Relaxed structures from a DFT study of these cases:
- MoCl5 adsorbed on a full inhibitor layer of 1,2,4-triazole (bound by triazole + OH* → C2H2N3* + H2O; 2.7 per nm²) on amorphous Al2O3 with 7.2 OH per nm²
- the reaction MoCl5 → MoCl4* + Cl* at a full inhibitor layer of 1,2,4-triazole (bound by triazole + OH* → C2H2N3* + H2O; 2.7 per nm²) on amorphous Al2O3 with 7.2 OH per nm²
- the reaction O-H* + MoCl5 → O-MoCl4* + HCl at a full inhibitor layer of 1,2,4-triazole (bound by triazole + OH* → C2H2N3* + H2O; 2.7 per nm²) on amorphous Al2O3 with 7.2 OH per nm²
- the reaction [C2H2N3]H* + MoCl5 → [C2H2N3]MoCl4* + HCl at a full inhibitor layer of 1,2,4-triazole (bound by triazole + OH* → C2H2N3* + H2O; 2.7 per nm²) on amorphous Al2O3 with 7.2 OH per nm²
- MoCl5 adsorbed on a full inhibitor layer of 1,2,4-triazole (bound by triazole + OH* → C2H2N3* + H2O; 2.7 per nm²), less one molecule per cell, on amorphous Al2O3 with 7.2 OH per nm²
- the reaction O-H* + MoCl5 → O-MoCl4* + HCl at a full inhibitor layer of 1,2,4-triazole (bound by triazole + OH* → C2H2N3* + H2O; 2.7 per nm²), less one molecule per cell, on amorphous Al2O3 with 7.2 OH per nm²
- the reaction [C2H2N3]H* + MoCl5 → [C2H2N3]MoCl4* + HCl at a full inhibitor layer of 1,2,4-triazole (bound by triazole + OH* → C2H2N3* + H2O; 2.7 per nm²), less one molecule per cell, on amorphous Al2O3 with 7.2 OH per nm²

They can include metastable forms and reference structures, such as a clean host or a free molecule. Learned potentials proposed many of the starting structures, and made any amorphous part.

A slab (Al36C6Cl5H17MoN9O58, net moment 1 μB), relaxed in r2SCAN+rVV10 with the first 52 atoms held:
132
Lattice="10.3634 0 0 -0.0736 10.699 0 0 0 30" pbc="T T F"
H 0.559 4.656 6
H 9.607 0.713 6.199
H 5.632 10.403 6.731
O 0.467 5.129 6.829
O 9.748 10.666 6.761
H 9.216 6.821 7.071
O 5.081 10.394 7.52
H 5.85 3.325 7.611
H 1.074 0.032 7.696
O 8.667 6.339 7.703
O 9.895 2.857 7.856
O 7.309 9.059 7.923
O 7.394 1.112 8.008
O 5.21 2.731 8.013
O 2.407 3.369 8.13
Al 9.449 4.684 8.081
Al 1.776 5.05 8.104
O 2.843 6.349 8.106
Al 8.641 10.293 8.097
O 1.708 0.529 8.281
Al 1.059 2.227 8.485
Al 5.694 1.061 8.626
O 7.882 4.029 8.639
O 9.609 8.793 8.656
Al 8.473 2.212 8.85
Al 5.698 9.097 8.78
Al 8.071 7.672 8.858
O 3.776 9.044 9.201
Al 3.864 3.176 9.336
O 0.419 4.942 9.326
O 9.387 0.712 9.424
Al 3.141 7.388 9.432
O 4.031 1.361 9.509
O 6.329 7.542 9.528
Al 2.936 10.63 9.5
O 5.972 10.427 9.972
Al 6.879 4.149 10.114
O 0.801 2.328 10.245
O 5.134 4.168 10.174
Al 10.305 8.272 10.16
O 1.593 7.613 10.329
O 9.011 7.104 10.36
O 7.605 2.534 10.503
O 2.728 4.054 10.619
Al 0.226 0.58 10.739
O 4.096 6.629 10.674
Al 0.954 4.024 10.781
O 1.936 10.629 10.955
O 7.274 5.504 11.122
Al 5.875 6.843 11.183
O 9.971 9.604 11.252
Al 4.009 4.947 11.604
Al 5.891 10.127 11.639
Al 8.88 5.925 11.695
O 10.09 4.593 11.956
Al 8.008 1.821 12.101
Al 1.993 7.291 12.094
O 6.385 8.438 12.149
O 9.728 1.303 12.202
O 4.398 10.537 12.506
O 6.903 0.532 12.589
O 2.491 5.665 12.575
O 5.241 5.975 12.618
Al 2.559 10.452 12.706
O 4.527 3.572 12.757
O 0.297 7.526 12.752
Al 10.087 9.217 12.919
O 2.753 8.564 13.052
O 7.609 3.104 13.201
O 2.314 1.5 13.304
O 8.681 6.016 13.497
O 0.892 10.294 13.556
Al 0.39 1.286 13.704
Al 3.507 2.626 13.848
Al 6.011 3.353 13.797
Al 9.796 4.431 13.829
Al 7.052 8.493 13.814
Al 5.351 0.245 14.042
O 8.782 8.87 14.04
O 0.175 2.917 14.318
Al 2.352 5.349 14.322
Al 5.17 6.135 14.322
O 5.083 1.915 14.503
Al 10.072 7.069 14.496
O 0.657 5.567 14.564
O 6.528 7.15 14.778
O 6.532 9.903 14.765
O 2.894 3.839 14.921
O 6.096 4.736 14.921
O 3.538 6.634 14.852
Al 2.875 8.369 14.88
O 3.721 10.087 14.898
O 9.347 0.9 14.984
Al 7.698 5.693 15.107
O 8.736 4.26 15.344
O 1.056 8.142 15.267
Al 8.161 10.338 15.524
Al 9.294 2.606 15.675
H 3.57 10.425 15.802
O 8.944 6.804 15.888
H 1.987 3.238 16.061
H 0.783 8.503 16.121
H 8.721 7.655 16.358
N 7.3 0.887 16.724
O 8.731 9.202 16.737
N 7.747 2.173 16.79
N 3.301 8.402 16.819
N 1.582 2.785 16.939
N 0.264 2.521 17.117
H 4.208 6.534 17.271
C 6.168 0.86 17.42
C 6.847 2.831 17.527
N 3.16 9.565 17.543
H 5.514 10.657 17.528
C 3.953 7.535 17.571
H 8.427 9.311 17.642
H 6.936 3.883 17.754
N 5.847 2.048 17.945
C 2.233 2.413 18.04
H 3.306 2.517 18.145
C 0.207 1.991 18.342
Cl 6.9 6.427 18.255
C 3.739 9.321 18.699
H 9.638 1.669 18.778
N 4.266 8.069 18.758
N 1.397 1.906 18.945
H 3.802 10.036 19.504
Cl 6.851 9.17 19.848
Cl 4.335 5.354 19.973
Mo 5.707 7.169 20.186
Cl 7.127 6.168 21.621
Cl 4.484 8.208 21.813

A slab (Al36C6Cl5H17MoN9O58, net moment 1 μB), relaxed in r2SCAN+rVV10 with the first 52 atoms held:
132
Lattice="10.3634 0 0 -0.0736 10.699 0 0 0 30" pbc="T T F"
H 0.559 4.656 6
H 9.607 0.713 6.199
H 5.632 10.403 6.731
O 0.467 5.129 6.829
O 9.748 10.666 6.761
H 9.216 6.821 7.071
O 5.081 10.394 7.52
H 5.85 3.325 7.611
H 1.074 0.032 7.696
O 8.667 6.339 7.703
O 9.895 2.857 7.856
O 7.309 9.059 7.923
O 7.394 1.112 8.008
O 5.21 2.731 8.013
O 2.407 3.369 8.13
Al 9.449 4.684 8.081
Al 1.776 5.05 8.104
O 2.843 6.349 8.106
Al 8.641 10.293 8.097
O 1.708 0.529 8.281
Al 1.059 2.227 8.485
Al 5.694 1.061 8.626
O 7.882 4.029 8.639
O 9.609 8.793 8.656
Al 8.473 2.212 8.85
Al 5.698 9.097 8.78
Al 8.071 7.672 8.858
O 3.776 9.044 9.201
Al 3.864 3.176 9.336
O 0.419 4.942 9.326
O 9.387 0.712 9.424
Al 3.141 7.388 9.432
O 4.031 1.361 9.509
O 6.329 7.542 9.528
Al 2.936 10.63 9.5
O 5.972 10.427 9.972
Al 6.879 4.149 10.114
O 0.801 2.328 10.245
O 5.134 4.168 10.174
Al 10.305 8.272 10.16
O 1.593 7.613 10.329
O 9.011 7.104 10.36
O 7.605 2.534 10.503
O 2.728 4.054 10.619
Al 0.226 0.58 10.739
O 4.096 6.629 10.674
Al 0.954 4.024 10.781
O 1.936 10.629 10.955
O 7.274 5.504 11.122
Al 5.875 6.843 11.183
O 9.971 9.604 11.252
Al 4.009 4.947 11.604
Al 5.89 10.125 11.638
Al 8.881 5.925 11.694
O 10.091 4.594 11.957
Al 8.006 1.82 12.101
Al 1.994 7.29 12.094
O 9.726 1.302 12.203
O 6.386 8.439 12.151
O 4.397 10.537 12.504
O 6.899 0.532 12.59
O 2.492 5.665 12.576
O 5.241 5.975 12.618
O 0.299 7.524 12.75
Al 2.56 10.451 12.707
O 4.525 3.573 12.758
Al 10.089 9.215 12.918
O 2.752 8.564 13.052
O 7.605 3.102 13.202
O 2.312 1.5 13.305
O 8.681 6.017 13.495
O 0.891 10.294 13.556
Al 0.389 1.286 13.704
Al 3.505 2.627 13.85
Al 6.008 3.353 13.797
Al 9.8 4.434 13.829
Al 7.055 8.494 13.815
Al 5.356 0.247 14.037
O 8.788 8.854 14.039
O 0.174 2.917 14.317
Al 2.351 5.351 14.324
Al 5.168 6.137 14.322
O 5.081 1.915 14.502
Al 10.066 7.076 14.496
O 0.655 5.573 14.565
O 6.526 7.151 14.778
O 6.537 9.905 14.765
O 2.891 3.84 14.922
O 6.095 4.737 14.921
O 3.537 6.635 14.854
Al 2.874 8.37 14.881
O 3.724 10.085 14.895
O 9.344 0.9 14.986
Al 7.698 5.693 15.097
O 8.737 4.262 15.341
O 1.054 8.143 15.268
Al 8.154 10.347 15.538
Al 9.292 2.608 15.672
H 3.574 10.426 15.798
O 8.938 6.802 15.892
H 1.982 3.241 16.064
H 0.782 8.507 16.121
H 8.713 7.657 16.356
N 7.295 0.899 16.729
O 8.719 9.203 16.743
N 7.741 2.185 16.787
N 3.301 8.405 16.822
N 1.575 2.79 16.942
N 0.258 2.521 17.117
H 4.2 6.535 17.286
C 6.161 0.876 17.421
C 6.839 2.847 17.519
N 3.174 9.576 17.537
H 5.509 10.673 17.534
C 3.956 7.542 17.576
H 8.406 9.302 17.648
H 6.926 3.9 17.74
N 5.838 2.065 17.938
C 2.224 2.426 18.048
H 3.296 2.537 18.157
C 0.199 1.995 18.343
Cl 6.891 6.522 18.259
C 3.767 9.342 18.686
H 9.629 1.669 18.776
N 4.289 8.089 18.753
N 1.387 1.919 18.951
H 3.844 10.065 19.482
Cl 6.871 9.248 19.868
Cl 4.444 5.332 19.961
Mo 5.739 7.219 20.204
Cl 7.156 6.339 21.703
Cl 4.384 8.212 21.742

A slab (Al36C6H17N9O58), relaxed in r2SCAN+rVV10 with the first 52 atoms held:
126
Lattice="10.3634 0 0 -0.0736 10.699 0 0 0 27.5" pbc="T T F"
H 0.559 4.656 6
H 9.607 0.713 6.199
H 5.632 10.403 6.731
O 0.467 5.129 6.829
O 9.748 10.666 6.761
H 9.216 6.821 7.071
O 5.081 10.394 7.52
H 5.85 3.325 7.611
H 1.074 0.032 7.696
O 8.667 6.339 7.703
O 9.895 2.857 7.856
O 7.309 9.059 7.923
O 7.394 1.112 8.008
O 5.21 2.731 8.013
O 2.407 3.369 8.13
Al 9.449 4.684 8.081
Al 1.776 5.05 8.104
O 2.843 6.349 8.106
Al 8.641 10.293 8.097
O 1.708 0.529 8.281
Al 1.059 2.227 8.485
Al 5.694 1.061 8.626
O 7.882 4.029 8.639
O 9.609 8.793 8.656
Al 8.473 2.212 8.85
Al 5.698 9.097 8.78
Al 8.071 7.672 8.858
O 3.776 9.044 9.201
Al 3.864 3.176 9.336
O 0.419 4.942 9.326
O 9.387 0.712 9.424
Al 3.141 7.388 9.432
O 4.031 1.361 9.509
O 6.329 7.542 9.528
Al 2.936 10.63 9.5
O 5.972 10.427 9.972
Al 6.879 4.149 10.114
O 0.801 2.328 10.245
O 5.134 4.168 10.174
Al 10.305 8.272 10.16
O 1.593 7.613 10.329
O 9.011 7.104 10.36
O 7.605 2.534 10.503
O 2.728 4.054 10.619
Al 0.226 0.58 10.739
O 4.096 6.629 10.674
Al 0.954 4.024 10.781
O 1.936 10.629 10.955
O 7.274 5.504 11.122
Al 5.875 6.843 11.183
O 9.971 9.604 11.252
Al 4.009 4.947 11.604
Al 5.896 10.133 11.642
Al 8.884 5.927 11.687
O 10.089 4.592 11.954
Al 8.012 1.816 12.097
Al 1.989 7.289 12.097
O 6.381 8.436 12.147
O 9.735 1.311 12.197
O 4.402 10.539 12.506
O 6.933 0.516 12.581
O 2.491 5.666 12.583
O 5.236 5.978 12.625
O 0.283 7.509 12.735
Al 2.562 10.441 12.706
O 4.522 3.569 12.756
Al 10.091 9.204 12.917
O 2.743 8.56 13.06
O 7.604 3.099 13.197
O 2.314 1.493 13.304
O 8.676 6.014 13.488
O 0.889 10.29 13.552
Al 0.401 1.284 13.691
Al 3.505 2.621 13.849
Al 6.004 3.341 13.789
Al 9.804 4.426 13.817
Al 7.043 8.492 13.808
O 8.78 8.848 14.04
Al 5.316 0.219 14.075
O 0.18 2.914 14.309
Al 2.346 5.356 14.332
Al 5.148 6.14 14.333
O 5.082 1.908 14.502
Al 10.048 7.063 14.492
O 0.645 5.566 14.566
O 6.521 7.145 14.775
O 6.544 9.903 14.768
O 2.884 3.836 14.919
O 6.085 4.731 14.915
O 3.523 6.64 14.883
Al 2.865 8.382 14.91
O 3.748 10.073 14.902
O 9.344 0.9 14.966
Al 7.686 5.675 15.051
O 1.012 8.134 15.233
O 8.727 4.252 15.323
Al 8.173 10.333 15.505
Al 9.287 2.6 15.646
O 8.905 6.773 15.9
H 3.611 10.363 15.851
H 1.983 3.228 16.033
H 0.727 8.552 16.057
H 8.702 7.631 16.354
O 8.812 9.212 16.707
N 7.324 0.864 16.758
N 7.747 2.16 16.77
N 1.568 2.783 16.918
N 3.098 8.526 16.854
N 0.247 2.537 17.099
N 3.171 9.786 17.396
C 6.211 0.837 17.488
C 6.856 2.822 17.51
H 8.712 9.447 17.63
H 5.559 10.635 17.635
H 6.936 3.882 17.694
H 2.908 6.609 17.747
C 2.986 7.677 17.884
N 5.884 2.038 17.983
C 2.211 2.43 18.029
H 3.285 2.518 18.131
C 0.182 2.041 18.337
C 3.103 9.589 18.707
H 9.607 1.744 18.779
N 1.368 1.958 18.946
N 2.99 8.294 19.063
H 3.127 10.407 19.412

A slab (Al36C6Cl5H17MoN9O58, net moment 1 μB), relaxed in r2SCAN+rVV10 with the first 52 atoms held:
132
Lattice="10.3634 0 0 -0.0736 10.699 0 0 0 30" pbc="T T F"
H 0.559 4.656 6
H 9.607 0.713 6.199
H 5.632 10.403 6.731
O 0.467 5.129 6.829
O 9.748 10.666 6.761
H 9.216 6.821 7.071
O 5.081 10.394 7.52
H 5.85 3.325 7.611
H 1.074 0.032 7.696
O 8.667 6.339 7.703
O 9.895 2.857 7.856
O 7.309 9.059 7.923
O 7.394 1.112 8.008
O 5.21 2.731 8.013
O 2.407 3.369 8.13
Al 9.449 4.684 8.081
Al 1.776 5.05 8.104
O 2.843 6.349 8.106
Al 8.641 10.293 8.097
O 1.708 0.529 8.281
Al 1.059 2.227 8.485
Al 5.694 1.061 8.626
O 7.882 4.029 8.639
O 9.609 8.793 8.656
Al 8.473 2.212 8.85
Al 5.698 9.097 8.78
Al 8.071 7.672 8.858
O 3.776 9.044 9.201
Al 3.864 3.176 9.336
O 0.419 4.942 9.326
O 9.387 0.712 9.424
Al 3.141 7.388 9.432
O 4.031 1.361 9.509
O 6.329 7.542 9.528
Al 2.936 10.63 9.5
O 5.972 10.427 9.972
Al 6.879 4.149 10.114
O 0.801 2.328 10.245
O 5.134 4.168 10.174
Al 10.305 8.272 10.16
O 1.593 7.613 10.329
O 9.011 7.104 10.36
O 7.605 2.534 10.503
O 2.728 4.054 10.619
Al 0.226 0.58 10.739
O 4.096 6.629 10.674
Al 0.954 4.024 10.781
O 1.936 10.629 10.955
O 7.274 5.504 11.122
Al 5.875 6.843 11.183
O 9.971 9.604 11.252
Al 4.009 4.947 11.604
Al 5.933 10.132 11.645
Al 8.874 5.937 11.717
O 10.07 4.588 11.96
Al 8.043 1.823 12.087
Al 1.983 7.279 12.083
O 6.405 8.42 12.145
O 9.76 1.318 12.196
O 4.42 10.516 12.493
O 6.977 0.515 12.579
O 2.482 5.658 12.57
O 5.234 6.002 12.637
O 4.555 3.563 12.723
O 0.26 7.506 12.719
Al 2.571 10.429 12.7
Al 10.088 9.214 12.923
O 2.741 8.546 13.039
O 7.668 3.122 13.187
O 2.335 1.49 13.283
O 8.642 6.023 13.54
O 0.9 10.289 13.552
Al 0.433 1.296 13.683
Al 3.531 2.62 13.812
Al 6.042 3.326 13.752
Al 9.719 4.376 13.829
Al 7.043 8.426 13.805
Al 5.277 0.195 14.075
O 8.752 8.908 14.05
O 0.211 2.913 14.331
Al 2.332 5.333 14.313
Al 5.149 6.103 14.347
Al 10.056 7.006 14.441
O 5.096 1.895 14.457
O 0.631 5.514 14.548
O 6.497 9.848 14.738
O 9.381 0.906 14.942
O 2.926 3.833 14.888
O 6.085 4.693 14.876
O 3.516 6.616 14.871
O 6.479 7.163 14.889
Al 2.857 8.353 14.882
O 3.699 10.077 14.873
O 1.014 8.092 15.191
Al 7.638 5.594 15.34
O 8.737 4.18 15.401
Al 8.126 10.395 15.365
Al 9.399 2.56 15.739
H 3.511 10.37 15.816
O 8.967 6.793 15.87
H 2.098 3.258 16.045
H 0.732 8.521 16.012
H 6.223 8.035 16.403
N 7.247 0.929 16.55
H 9.344 6.657 16.744
N 3.093 8.511 16.814
N 1.714 2.812 16.945
N 7.956 2.019 16.967
N 0.415 2.466 17.128
H 5.387 0.139 17.198
Cl 9.086 9.393 17.156
C 6.138 0.91 17.289
O 6.181 8.459 17.311
N 3.087 9.776 17.347
Cl 6.873 5.721 17.602
H 3.019 6.59 17.72
C 3.021 7.663 17.849
C 7.224 2.569 17.937
C 2.391 2.472 18.04
H 3.456 2.631 18.142
N 6.079 1.919 18.162
C 0.396 1.925 18.352
H 7.542 3.449 18.467
Mo 7.224 8.026 18.726
C 3.017 9.585 18.661
H 9.854 1.528 18.784
N 1.591 1.915 18.948
N 2.973 8.289 19.021
Cl 9.178 7.093 19.407
H 2.987 10.409 19.358
Cl 7.33 9.979 19.859
Cl 5.839 7.171 20.253

A slab (Al36C6Cl5H17MoN9O58, net moment 1 μB), relaxed in r2SCAN+rVV10 with the first 52 atoms held:
132
Lattice="10.3634 0 0 -0.0736 10.699 0 0 0 30" pbc="T T F"
H 0.559 4.656 6
H 9.607 0.713 6.199
H 5.632 10.403 6.731
O 0.467 5.129 6.829
O 9.748 10.666 6.761
H 9.216 6.821 7.071
O 5.081 10.394 7.52
H 5.85 3.325 7.611
H 1.074 0.032 7.696
O 8.667 6.339 7.703
O 9.895 2.857 7.856
O 7.309 9.059 7.923
O 7.394 1.112 8.008
O 5.21 2.731 8.013
O 2.407 3.369 8.13
Al 9.449 4.684 8.081
Al 1.776 5.05 8.104
O 2.843 6.349 8.106
Al 8.641 10.293 8.097
O 1.708 0.529 8.281
Al 1.059 2.227 8.485
Al 5.694 1.061 8.626
O 7.882 4.029 8.639
O 9.609 8.793 8.656
Al 8.473 2.212 8.85
Al 5.698 9.097 8.78
Al 8.071 7.672 8.858
O 3.776 9.044 9.201
Al 3.864 3.176 9.336
O 0.419 4.942 9.326
O 9.387 0.712 9.424
Al 3.141 7.388 9.432
O 4.031 1.361 9.509
O 6.329 7.542 9.528
Al 2.936 10.63 9.5
O 5.972 10.427 9.972
Al 6.879 4.149 10.114
O 0.801 2.328 10.245
O 5.134 4.168 10.174
Al 10.305 8.272 10.16
O 1.593 7.613 10.329
O 9.011 7.104 10.36
O 7.605 2.534 10.503
O 2.728 4.054 10.619
Al 0.226 0.58 10.739
O 4.096 6.629 10.674
Al 0.954 4.024 10.781
O 1.936 10.629 10.955
O 7.274 5.504 11.122
Al 5.875 6.843 11.183
O 9.971 9.604 11.252
Al 4.009 4.947 11.604
Al 5.923 10.119 11.643
Al 8.875 5.944 11.729
O 10.072 4.596 11.963
Al 8.037 1.821 12.091
Al 1.968 7.273 12.084
O 9.753 1.321 12.184
O 6.417 8.423 12.163
O 4.421 10.501 12.51
O 6.931 0.532 12.593
O 2.475 5.653 12.565
O 5.228 5.998 12.627
O 4.557 3.549 12.708
O 0.25 7.492 12.719
Al 2.571 10.434 12.694
Al 10.103 9.203 12.922
O 2.726 8.549 13.034
O 7.667 3.128 13.174
O 2.343 1.487 13.285
O 8.636 6.018 13.562
O 0.898 10.298 13.551
Al 0.425 1.311 13.674
Al 6.044 3.323 13.735
Al 3.541 2.616 13.809
Al 9.721 4.391 13.837
Al 7.059 8.431 13.833
Al 5.361 0.209 14.053
O 8.785 8.879 14.066
O 0.239 2.937 14.324
Al 2.315 5.331 14.307
Al 5.144 6.105 14.332
O 5.106 1.893 14.466
Al 10.031 7.029 14.488
O 0.621 5.536 14.563
O 6.079 4.691 14.842
O 3.504 6.617 14.85
O 6.565 9.868 14.773
O 9.357 0.957 14.882
O 2.944 3.844 14.875
O 6.46 7.162 14.891
Al 2.828 8.341 14.866
O 3.738 10.038 14.897
O 1.017 8.105 15.204
Al 7.622 5.58 15.346
O 8.729 4.171 15.405
Al 8.231 10.371 15.424
Al 9.429 2.57 15.743
H 3.571 10.372 15.803
O 8.91 6.789 15.902
H 0.674 8.641 15.949
H 2.141 3.251 16.022
H 6.49 7.94 16.488
N 7.363 0.881 16.637
H 9.012 7.174 16.779
N 3.189 8.396 16.828
N 1.772 2.776 16.914
N 8.044 1.997 17.023
N 0.472 2.441 17.114
Cl 9.486 9.552 17.077
H 4.034 6.505 17.287
H 5.591 0.004 17.354
C 6.306 0.805 17.436
O 6.697 8.335 17.379
N 3.188 9.599 17.499
Cl 6.526 5.525 17.552
C 3.861 7.53 17.564
C 2.465 2.404 17.987
C 7.35 2.503 18.044
H 3.532 2.56 18.076
N 6.252 1.794 18.332
C 0.474 1.869 18.326
H 7.659 3.393 18.565
C 3.888 9.385 18.59
N 4.359 8.108 18.67
H 9.939 1.47 18.767
N 1.68 1.83 18.897
Mo 6.52 7.61 19.05
H 4.084 10.144 19.33
Cl 8.73 7.151 19.457
Cl 6.591 9.464 20.349
Cl 5.7 6.111 20.534

A slab (Al36C6H17N9O58), relaxed in r2SCAN+rVV10 with the first 52 atoms held:
126
Lattice="10.3634 0 0 -0.0736 10.699 0 0 0 27.5" pbc="T T F"
H 0.559 4.656 6
H 9.607 0.713 6.199
H 5.632 10.403 6.731
O 0.467 5.129 6.829
O 9.748 10.666 6.761
H 9.216 6.821 7.071
O 5.081 10.394 7.52
H 5.85 3.325 7.611
H 1.074 0.032 7.696
O 8.667 6.339 7.703
O 9.895 2.857 7.856
O 7.309 9.059 7.923
O 7.394 1.112 8.008
O 5.21 2.731 8.013
O 2.407 3.369 8.13
Al 9.449 4.684 8.081
Al 1.776 5.05 8.104
O 2.843 6.349 8.106
Al 8.641 10.293 8.097
O 1.708 0.529 8.281
Al 1.059 2.227 8.485
Al 5.694 1.061 8.626
O 7.882 4.029 8.639
O 9.609 8.793 8.656
Al 8.473 2.212 8.85
Al 5.698 9.097 8.78
Al 8.071 7.672 8.858
O 3.776 9.044 9.201
Al 3.864 3.176 9.336
O 0.419 4.942 9.326
O 9.387 0.712 9.424
Al 3.141 7.388 9.432
O 4.031 1.361 9.509
O 6.329 7.542 9.528
Al 2.936 10.63 9.5
O 5.972 10.427 9.972
Al 6.879 4.149 10.114
O 0.801 2.328 10.245
O 5.134 4.168 10.174
Al 10.305 8.272 10.16
O 1.593 7.613 10.329
O 9.011 7.104 10.36
O 7.605 2.534 10.503
O 2.728 4.054 10.619
Al 0.226 0.58 10.739
O 4.096 6.629 10.674
Al 0.954 4.024 10.781
O 1.936 10.629 10.955
O 7.274 5.504 11.122
Al 5.875 6.843 11.183
O 9.971 9.604 11.252
Al 4.009 4.947 11.604
Al 5.896 10.131 11.64
Al 8.884 5.928 11.689
O 10.09 4.594 11.956
Al 8.009 1.817 12.097
Al 1.988 7.288 12.097
O 6.381 8.436 12.146
O 9.732 1.31 12.196
O 4.401 10.54 12.497
O 6.925 0.519 12.583
O 2.49 5.665 12.583
O 5.237 5.978 12.625
O 0.283 7.513 12.741
Al 2.564 10.442 12.713
O 4.521 3.571 12.756
Al 10.089 9.207 12.918
O 2.746 8.558 13.057
O 7.602 3.101 13.198
O 2.309 1.499 13.298
O 8.677 6.017 13.49
O 0.888 10.292 13.554
Al 0.397 1.285 13.691
Al 3.501 2.624 13.848
Al 6.002 3.344 13.79
Al 9.806 4.429 13.819
Al 7.04 8.491 13.807
O 8.775 8.855 14.04
Al 5.316 0.227 14.061
O 0.177 2.914 14.31
Al 2.347 5.356 14.333
Al 5.15 6.139 14.332
O 5.079 1.911 14.5
Al 10.054 7.067 14.5
O 0.647 5.569 14.569
O 6.521 7.145 14.776
O 6.53 9.9 14.764
O 2.883 3.836 14.921
O 6.087 4.732 14.916
O 3.526 6.638 14.88
Al 2.87 8.381 14.902
O 3.717 10.099 14.874
O 9.335 0.901 14.961
Al 7.688 5.678 15.053
O 1.02 8.14 15.242
O 8.729 4.255 15.325
Al 8.162 10.336 15.499
Al 9.281 2.6 15.645
H 3.55 10.404 15.808
O 8.907 6.779 15.902
H 1.974 3.225 16.039
H 0.738 8.57 16.062
H 8.7 7.637 16.355
N 7.308 0.868 16.746
O 8.787 9.214 16.706
N 7.735 2.163 16.765
N 3.16 8.525 16.832
N 1.561 2.772 16.918
N 0.241 2.521 17.097
N 3.101 9.785 17.377
C 6.189 0.844 17.467
C 6.842 2.826 17.501
H 8.668 9.447 17.628
H 5.534 10.643 17.609
H 6.924 3.884 17.69
H 3.272 6.599 17.717
C 3.22 7.668 17.86
N 5.863 2.044 17.964
C 2.207 2.402 18.022
H 3.281 2.491 18.124
C 0.178 2.001 18.325
C 3.135 9.579 18.689
H 9.604 1.694 18.762
N 1.366 1.91 18.931
N 3.214 8.281 19.041
H 3.091 10.394 19.397

A slab (Al36C6H17N9O58), relaxed in r2SCAN+rVV10 with the first 52 atoms held:
126
Lattice="10.3634 0 0 -0.0736 10.699 0 0 0 27.5" pbc="T T F"
H 0.559 4.656 6
H 9.607 0.713 6.199
H 5.632 10.403 6.731
O 0.467 5.129 6.829
O 9.748 10.666 6.761
H 9.216 6.821 7.071
O 5.081 10.394 7.52
H 5.85 3.325 7.611
H 1.074 0.032 7.696
O 8.667 6.339 7.703
O 9.895 2.857 7.856
O 7.309 9.059 7.923
O 7.394 1.112 8.008
O 5.21 2.731 8.013
O 2.407 3.369 8.13
Al 9.449 4.684 8.081
Al 1.776 5.05 8.104
O 2.843 6.349 8.106
Al 8.641 10.293 8.097
O 1.708 0.529 8.281
Al 1.059 2.227 8.485
Al 5.694 1.061 8.626
O 7.882 4.029 8.639
O 9.609 8.793 8.656
Al 8.473 2.212 8.85
Al 5.698 9.097 8.78
Al 8.071 7.672 8.858
O 3.776 9.044 9.201
Al 3.864 3.176 9.336
O 0.419 4.942 9.326
O 9.387 0.712 9.424
Al 3.141 7.388 9.432
O 4.031 1.361 9.509
O 6.329 7.542 9.528
Al 2.936 10.63 9.5
O 5.972 10.427 9.972
Al 6.879 4.149 10.114
O 0.801 2.328 10.245
O 5.134 4.168 10.174
Al 10.305 8.272 10.16
O 1.593 7.613 10.329
O 9.011 7.104 10.36
O 7.605 2.534 10.503
O 2.728 4.054 10.619
Al 0.226 0.58 10.739
O 4.096 6.629 10.674
Al 0.954 4.024 10.781
O 1.936 10.629 10.955
O 7.274 5.504 11.122
Al 5.875 6.843 11.183
O 9.971 9.604 11.252
Al 4.009 4.947 11.604
Al 5.88 10.129 11.642
Al 8.893 5.926 11.683
O 10.092 4.583 11.959
Al 7.998 1.817 12.104
Al 2.004 7.28 12.085
O 9.722 1.314 12.198
O 6.366 8.441 12.164
O 4.391 10.538 12.513
O 6.902 0.523 12.59
O 2.493 5.658 12.586
O 5.233 5.974 12.625
O 0.295 7.463 12.676
Al 2.551 10.443 12.71
O 4.504 3.557 12.753
Al 10.111 9.165 12.899
O 2.721 8.566 13.062
O 7.59 3.104 13.205
O 2.293 1.485 13.319
O 8.663 5.971 13.487
O 0.861 10.287 13.561
Al 0.365 1.277 13.704
Al 5.98 3.329 13.782
Al 9.8 4.424 13.823
Al 7.067 8.492 13.82
Al 3.486 2.617 13.856
O 8.819 8.638 13.957
Al 5.338 0.214 14.072
O 0.162 2.911 14.329
Al 2.323 5.363 14.334
Al 5.127 6.15 14.331
Al 9.991 7.099 14.436
O 5.069 1.9 14.506
O 0.618 5.592 14.583
O 6.529 7.13 14.771
O 6.6 9.913 14.789
O 2.861 3.841 14.915
O 6.053 4.722 14.905
O 3.502 6.648 14.881
Al 2.829 8.387 14.919
O 3.784 10.046 14.914
O 9.276 0.921 14.977
Al 7.644 5.638 15.01
O 0.961 8.144 15.215
O 8.721 4.255 15.355
Al 9.268 2.601 15.671
Al 8.119 10.422 15.676
O 8.883 6.727 15.941
H 0.584 8.727 15.898
H 3.661 10.329 15.868
H 1.957 3.244 16.055
H 9.399 6.155 16.521
H 8.769 8.427 16.747
O 8.977 9.366 16.72
N 7.253 0.948 16.839
N 7.714 2.231 16.819
N 1.551 2.799 16.938
N 3.05 8.522 16.855
N 0.236 2.51 17.112
N 3.18 9.771 17.408
C 6.843 2.931 17.549
C 6.143 0.964 17.572
H 5.548 0.079 17.746
H 6.949 3.991 17.716
H 2.756 6.61 17.729
C 2.882 7.673 17.876
N 5.851 2.184 18.038
C 2.204 2.428 18.037
H 3.275 2.546 18.144
C 0.186 1.966 18.333
C 3.082 9.568 18.717
H 9.626 1.609 18.759
N 1.376 1.902 18.937
N 2.902 8.277 19.06
H 3.132 10.378 19.429
